Relaxed surfaces of BaMnFeF7 (P21/c)

Miller indices refer to the conventional cell with roughly a = 5.5 Å, b = 11.0 Å, c = 9.1 Å, beta = 94.6°. A slab's termination, or an adsorbate's site, needn't be the most stable one. Unless it was free, the lattice is the bulk crystal's, which may come from another functional.

A (10-2) slab (12 Ba, 84 F, 12 Fe and 12 Mn atoms), relaxed in r2SCAN+U:
120
Lattice="10.9896 0 0 0 13.7645 0 0 0 27.0815" pbc="T T F"
F 7.687 3.034 8.05
F 8.797 9.916 8.05
F 6.018 5.636 8.397
F 10.466 12.519 8.397
F 8.684 5.546 8.824
F 7.801 12.428 8.824
F 1.065 1.1 9.191
Fe 7.16 4.375 9.238
F 4.43 7.982 9.191
Fe 9.324 11.257 9.238
Ba 9.009 1.123 9.429
Ba 7.475 8.005 9.429
F 6.331 0.78 9.472
F 2.966 3.185 9.514
F 0.072 3.649 9.455
F 10.153 7.662 9.472
F 2.529 10.068 9.514
F 5.423 10.532 9.455
Mn 10.539 5.617 9.743
Mn 5.945 12.499 9.743
F 1.453 6.469 9.776
F 4.042 13.352 9.776
F 5.552 3.453 9.929
F 10.932 10.335 9.929
Mn 4.543 1.657 10.145
Mn 0.952 8.54 10.145
Fe 1.361 2.542 10.411
Ba 3.933 5.637 10.411
Fe 4.134 9.424 10.411
Ba 1.562 12.52 10.411
F 8.241 3.406 10.551
F 8.243 10.288 10.551
F 6.773 5.626 10.816
F 9.711 12.508 10.816
F 2.747 1.487 11.339
F 2.747 8.369 11.339
F 10.914 1.589 11.374
F 5.57 8.471 11.374
F 9.63 5.823 11.588
F 6.854 12.705 11.588
F 1.49 3.999 11.703
F 4.005 10.882 11.703
F 5.485 1.38 12.03
F 0.01 8.262 12.03
F 8.289 1.25 12.324
F 8.195 8.132 12.324
F 4.492 3.988 12.652
F 1.003 10.87 12.652
Fe 6.757 0.247 12.987
Ba 7.394 4.018 12.954
F 3.061 6.236 12.954
Fe 9.727 7.13 12.987
Ba 9.091 10.9 12.954
F 2.434 13.118 12.954
F 9.871 3.434 13.258
F 6.614 10.317 13.258
Mn 10.196 1.367 13.377
F 5.77 6.241 13.367
Mn 6.288 8.249 13.377
F 10.714 13.123 13.367
Mn 0.793 4.147 13.704
F 0.276 6.156 13.715
Mn 4.702 11.03 13.704
F 5.219 13.038 13.715
F 1.119 2.08 13.823
F 4.376 8.962 13.823
Ba 3.596 1.497 14.127
Fe 4.233 5.267 14.095
F 8.556 6.161 14.127
Ba 1.899 8.379 14.127
Fe 1.262 12.149 14.095
F 7.929 13.043 14.127
F 6.498 1.527 14.43
F 9.987 8.409 14.43
F 2.701 4.264 14.758
F 2.794 11.147 14.758
F 5.505 4.134 15.052
F 10.979 11.017 15.052
F 9.499 1.515 15.378
F 6.985 8.397 15.378
F 4.135 6.574 15.493
F 1.359 13.456 15.493
F 0.075 3.925 15.708
F 8.242 4.028 15.742
F 5.42 10.808 15.708
F 8.242 10.91 15.742
F 1.278 6.771 16.265
F 4.216 13.653 16.265
F 2.749 2.108 16.531
F 2.746 8.99 16.531
Fe 9.629 2.973 16.671
Ba 9.428 6.759 16.67
Fe 6.856 9.855 16.671
Ba 7.057 13.642 16.67
Mn 6.446 3.857 16.936
Mn 10.038 10.739 16.936
F 5.438 2.061 17.153
F 0.057 8.944 17.153
F 6.947 5.927 17.305
Mn 5.044 6.78 17.338
F 9.537 12.809 17.305
Mn 0.451 13.662 17.338
F 10.918 1.865 17.627
F 8.024 2.329 17.567
F 4.658 4.735 17.609
F 5.567 8.747 17.627
F 8.461 9.211 17.567
F 0.837 11.617 17.609
Ba 1.98 4.392 17.652
Ba 3.515 11.274 17.652
Fe 3.829 1.139 17.844
Fe 1.666 8.021 17.844
F 9.924 4.414 17.891
F 6.56 11.297 17.891
F 3.189 6.851 18.258
F 2.306 13.733 18.258
F 0.523 6.76 18.684
F 4.972 13.642 18.684
F 3.302 2.48 19.032
F 2.193 9.363 19.032

A (10-1) slab (12 Ba, 84 F, 12 Fe and 12 Mn atoms), relaxed in r2SCAN+U:
120
Lattice="10.3099 0 0 0 10.9896 0 0 0 31.7022" pbc="T T F"
F 7.894 3.149 8.344
F 7.666 10.954 8.382
F 1.783 10.558 8.824
F 9.842 1.277 8.896
F 9.735 6.417 8.886
Ba 9.683 9.435 9.153
F 1.701 8.005 9.272
Fe 7.977 1.508 9.41
Mn 8.888 4.588 9.405
F 4.326 8.826 9.446
F 0.593 4.236 9.825
Mn 1.323 6.13 9.949
Fe 2.722 9.512 10.097
F 6.272 1.578 10.245
F 3.344 2.984 10.265
F 3.236 5.743 10.626
F 8.616 2.926 10.715
F 3.397 0.166 10.904
F 8.653 0.207 10.858
Ba 1.124 1.784 10.88
F 5.681 4.582 10.999
F 8.187 5.709 11.027
F 1.01 9.941 11.182
Ba 5.427 7.369 11.427
F 0.371 7.01 11.537
F 8.327 8.396 11.457
Fe 3.915 4.148 11.6
F 6.072 9.865 11.59
F 3.095 8.492 11.709
Mn 5.158 0.743 11.797
Fe 9.003 6.82 12.43
F 2.139 3.959 12.458
F 4.604 2.631 12.638
Mn 7.895 10.267 12.575
F 6.911 1.065 12.953
F 9.862 2.469 12.985
Ba 7.365 3.605 13.073
F 4.509 5.391 13.056
F 9.65 5.192 13.267
F 7.315 6.529 13.348
F 1.743 1.055 13.53
F 9.683 10.72 13.539
F 4.391 10.841 13.645
Ba 1.669 9.165 13.805
F 2.059 6.588 13.921
F 9.555 7.923 13.877
F 4.482 8.105 14.084
Mn 1.161 4.715 14.173
F 6.916 9.333 14.19
Fe 0.011 1.336 14.438
Mn 3.91 6.194 14.89
Fe 5.194 9.69 14.996
F 8.605 1.656 15.223
F 5.804 3.138 15.206
F 2.975 4.368 15.197
F 0.735 2.917 15.328
Ba 3.506 1.851 15.616
F 0.851 0.182 15.767
F 8.058 4.483 15.785
F 5.725 5.814 15.817
F 5.829 0.319 15.885
F 0.393 5.676 15.935
F 3.496 9.978 15.917
Ba 8.048 7.346 16.086
F 0.509 8.412 16.374
F 2.949 7.151 16.479
F 5.75 8.633 16.496
F 8.579 9.862 16.506
Fe 6.36 4.195 16.706
Mn 7.644 0.699 16.813
Fe 1.232 6.831 17.264
F 4.637 3.839 17.513
Mn 0.083 10.21 17.529
F 7.072 2.61 17.618
F 9.495 1.094 17.781
F 1.999 2.428 17.825
Ba 9.884 3.67 17.897
F 7.163 5.346 18.057
F 1.87 5.225 18.164
F 9.811 6.55 18.173
F 4.239 1.034 18.355
F 1.904 10.686 18.435
Ba 4.189 9.1 18.629
F 7.044 10.886 18.646
F 4.643 6.56 18.749
F 1.692 7.963 18.717
Mn 3.659 4.772 19.127
F 6.95 8.126 19.065
F 9.415 9.454 19.245
Fe 2.55 1.325 19.272
Mn 6.396 6.238 19.906
F 8.459 2.997 19.993
F 5.482 4.371 20.113
Fe 7.639 9.643 20.103
F 0.872 1.515 20.165
F 3.227 2.901 20.245
Ba 6.127 1.874 20.275
F 0.234 4.446 20.52
F 3.367 0.215 20.675
F 5.873 10.077 20.703
F 2.901 5.702 20.844
F 8.157 5.661 20.798
Ba 0.119 7.278 20.823
F 2.938 8.421 20.988
F 8.318 0.249 21.076
F 8.209 8.479 21.437
F 5.282 7.073 21.457
Fe 8.832 4.017 21.605
Mn 10.231 0.636 21.753
F 0.651 9.731 21.877
F 7.228 3.331 22.256
Fe 3.576 7.002 22.292
Mn 2.665 10.083 22.297
F 9.853 2.51 22.43
Ba 1.871 3.94 22.55
F 1.819 0.922 22.817
F 1.712 6.772 22.806
F 9.771 5.063 22.878
F 3.888 5.459 23.321
F 3.66 8.644 23.358

A (100) slab (8 Ba, 56 F, 8 Fe and 8 Mn atoms), relaxed in r2SCAN+U:
80
Lattice="9.1601 0 0 0 10.9896 0 0 0 26.6483" pbc="T T F"
F 6.862 5.539 8.004
F 2.282 10.945 8.004
F 5.658 1.122 8.345
F 1.078 4.373 8.345
F 2.001 8 8.375
F 6.581 8.484 8.375
Mn 1.261 6.214 8.953
Mn 5.841 10.271 8.953
Ba 0.865 1.883 9.275
Ba 5.445 3.611 9.275
Fe 6.803 6.832 9.369
Fe 2.223 9.653 9.369
F 4.952 6.351 9.619
F 8.726 7.12 9.554
F 4.146 9.364 9.554
F 0.372 10.134 9.619
F 7.581 2.388 10.084
F 3.001 3.107 10.084
F 2.561 0.287 10.576
F 7.141 5.208 10.576
F 2.43 5.78 10.593
F 7.01 10.705 10.593
F 6.627 7.883 11.014
F 2.047 8.602 11.014
F 5.278 1.625 11.363
F 0.698 3.87 11.363
Fe 7.172 1.335 11.666
Fe 2.592 4.159 11.666
F 9.083 1.077 11.829
F 4.503 4.418 11.829
Ba 4.214 7.368 12.008
Ba 8.794 9.116 12.008
Mn 3.582 0.704 12.28
Mn 8.162 4.791 12.28
F 0.004 6.596 12.542
F 4.584 9.889 12.542
F 2.639 2.568 12.77
F 7.219 2.927 12.77
F 7.128 0.191 13.227
F 2.548 5.304 13.227
F 6.612 5.686 13.422
F 2.032 10.799 13.422
F 1.941 8.062 13.878
F 6.521 8.422 13.878
F 4.576 1.101 14.106
F 9.156 4.394 14.106
Mn 0.998 6.199 14.368
Mn 5.578 10.285 14.368
Ba 0.366 1.873 14.64
Ba 4.946 3.621 14.64
F 4.657 6.572 14.819
F 0.077 9.913 14.819
Fe 6.568 6.83 14.983
Fe 1.988 9.654 14.983
F 8.462 7.12 15.285
F 3.882 9.365 15.285
F 7.113 2.388 15.634
F 2.533 3.107 15.634
F 2.15 0.285 16.055
F 6.73 5.21 16.055
F 2.019 5.781 16.072
F 6.599 10.703 16.072
F 6.159 7.883 16.564
F 1.579 8.602 16.564
F 8.788 0.856 17.03
F 4.208 4.639 17.03
F 5.014 1.626 17.094
F 0.434 3.869 17.094
Fe 6.937 1.337 17.279
Fe 2.357 4.158 17.279
Ba 3.715 7.378 17.374
Ba 8.295 9.106 17.374
Mn 3.319 0.719 17.696
Mn 7.899 4.776 17.696
F 2.579 2.506 18.273
F 7.159 2.989 18.273
F 8.082 6.617 18.304
F 3.502 9.868 18.304
F 6.878 0.045 18.645
F 2.298 5.45 18.645

A (111) slab (12 Ba, 84 F, 12 Fe and 12 Mn atoms), relaxed in r2SCAN+U:
120
Lattice="11.059 0 0 3.1099 11.895 0 0 0 28.809" pbc="T T F"
F 7.366 5.053 8.011
F 1.576 4.971 8.13
F 4.57 5.851 8.379
Ba 9.826 5.432 8.827
Mn 2.671 6.514 8.775
F 4.737 1.18 9.042
F 7.458 0.288 9.105
F 11.899 7.445 9.117
F 2.278 0.318 9.216
F 10.485 0.764 9.219
F 6.731 7.48 9.246
Mn 6.657 2.083 9.297
Fe 6.208 5.7 9.376
F 8.588 2.853 9.55
F 11.126 3.451 9.819
F 5.651 3.803 9.774
F 9.475 7.87 9.905
F 3.433 8.102 9.889
Fe 6.997 11.63 9.998
Ba 2.594 3.033 10.06
Fe 10.055 2.019 10.539
F 11.685 9.854 10.526
F 6.05 10.071 10.494
F 8.589 10.747 10.516
F 7.769 5.416 10.626
F 2.729 5.526 10.596
Ba 3.39 10.646 10.653
Fe 11.162 8.013 10.833
Mn 10.501 11.509 11.066
F 10.856 6.068 11.171
F 5.399 6.185 11.172
F 6.625 1.589 11.307
F 9.251 0.553 11.545
F 3.582 0.807 11.511
F 0.618 1.468 11.521
Ba 7.474 8.114 11.723
Mn 3.547 6.991 11.791
F 12.708 7.892 12.003
F 9.619 3.22 12.063
F 4.103 3.42 12.234
F 10.095 8.518 12.346
F 4.482 8.744 12.484
F 1.52 3.992 12.614
Ba 6.7 3.822 12.699
Mn 10.69 4.896 12.854
F 10.468 11.17 13.147
F 4.791 11.321 13.248
F 8.789 5.704 13.33
F 7.455 10.332 13.253
F 13.47 10.405 13.303
Mn 3.559 0.352 13.528
F 3.497 5.801 13.5
Fe 3.067 3.921 13.768
F 5.438 1.164 13.876
F 8.046 1.889 14.021
F 6.377 6.359 13.968
Fe 4.046 9.726 14.149
Ba 10.65 1.248 14.204
F 2.58 2.076 14.191
F 11.464 6.344 14.159
F 8.479 8.077 14.618
Ba 11.468 8.906 14.605
Fe 7.013 0.427 14.66
F 10.654 3.809 14.65
F 4.682 3.794 14.841
F 3.013 8.265 14.788
F 5.621 8.989 14.933
Fe 7.992 6.232 15.041
F 7.562 4.352 15.309
Mn 7.5 9.801 15.281
F 2.27 4.449 15.479
F 11.758 11.643 15.506
F 9.378 10.727 15.561
F 6.714 11.716 15.556
F 3.701 10.878 15.662
Mn 11.428 5.258 15.955
Ba 4.359 6.331 16.11
F 9.539 6.161 16.195
F 6.577 1.41 16.325
F 0.964 1.635 16.463
F 6.956 6.733 16.575
F 12.499 6.933 16.746
F 9.41 2.261 16.807
Mn 7.512 3.162 17.018
Ba 3.585 2.04 17.086
F 10.441 8.685 17.288
F 7.477 9.346 17.298
F 12.867 9.6 17.264
F 4.434 8.564 17.502
F 5.66 3.968 17.637
F 11.262 4.086 17.638
Mn 3.668 10.539 17.743
Fe 10.956 2.141 17.976
F 8.33 4.627 18.213
F 3.29 4.737 18.183
Ba 10.779 11.402 18.156
F 5.009 0.083 18.315
F 10.433 0.299 18.283
Fe 12.063 8.135 18.27
F 5.58 11.302 18.293
Ba 8.465 7.12 18.749
Fe 7.172 10.418 18.811
F 7.626 2.052 18.92
F 1.584 2.283 18.904
F 5.408 6.351 19.035
F 10.992 6.702 18.99
F 2.471 7.3 19.259
Fe 4.851 4.453 19.433
Mn 4.402 8.071 19.513
F 4.328 2.673 19.563
F 11.633 9.389 19.59
F 8.781 9.835 19.593
F 10.219 2.708 19.692
F 3.601 9.865 19.704
F 6.322 8.973 19.767
Mn 8.388 3.64 20.034
Ba 12.292 4.721 19.982
F 6.489 4.302 20.43
F 9.483 5.182 20.68
F 3.693 5.1 20.798
